Relaxed crystal structures

BaZnBr4 (Pnna), relaxed in r2SCAN+rVV10:
{"group": "Pnna", "cell": {"a": 7.599, "b": 10.156, "c": 10.084}, "sites": [["Zn", "4c", 0.25, 0, 0.1743], ["Ba", "4d", 0.6756, 0.25, 0.25], ["Br", "8e", 0.3378, 0.1894, 0.0487], ["Br", "8e", -0.0023, 0.0414, 0.3149]]}

BaZnBr4 (P212121), relaxed in r2SCAN+rVV10:
{"group": "P2_12_12_1", "cell": {"a": 11.263, "b": 10.897, "c": 6.507}, "sites": [["Ba", "4a", 0.1297, 0.2079, 0.6679], ["Zn", "4a", 0.0355, 0.4697, 0.2332], ["Br", "4a", 0.0278, 0.4865, 0.6013], ["Br", "4a", 0.1557, 0.295, 0.1517], ["Br", "4a", 0.3381, 0.0459, 0.9091], ["Br", "4a", 0.3809, 0.3465, 0.583]]}

KGaBr4 (P212121), relaxed in r2SCAN+rVV10:
{"group": "P2_12_12_1", "cell": {"a": 11.178, "b": 10.911, "c": 6.63}, "sites": [["K", "4a", 0.128, 0.2108, 0.6737], ["Ga", "4a", 0.0349, 0.467, 0.225], ["Br", "4a", 0.0202, 0.4872, 0.5751], ["Br", "4a", 0.1534, 0.2959, 0.1541], ["Br", "4a", 0.3442, 0.0519, 0.9196], ["Br", "4a", 0.378, 0.36, 0.5761]]}

NaGaBr4 (P212121), relaxed in r2SCAN+rVV10:
{"group": "P2_12_12_1", "cell": {"a": 10.768, "b": 10.271, "c": 6.482}, "sites": [["Na", "4a", 0.1029, 0.2276, 0.6822], ["Ga", "4a", 0.039, 0.4941, 0.2055], ["Br", "4a", 0.0326, 0.5016, 0.567], ["Br", "4a", 0.1536, 0.3119, 0.1058], ["Br", "4a", 0.3399, 0.0116, 0.939], ["Br", "4a", 0.3678, 0.3165, 0.5719]]}
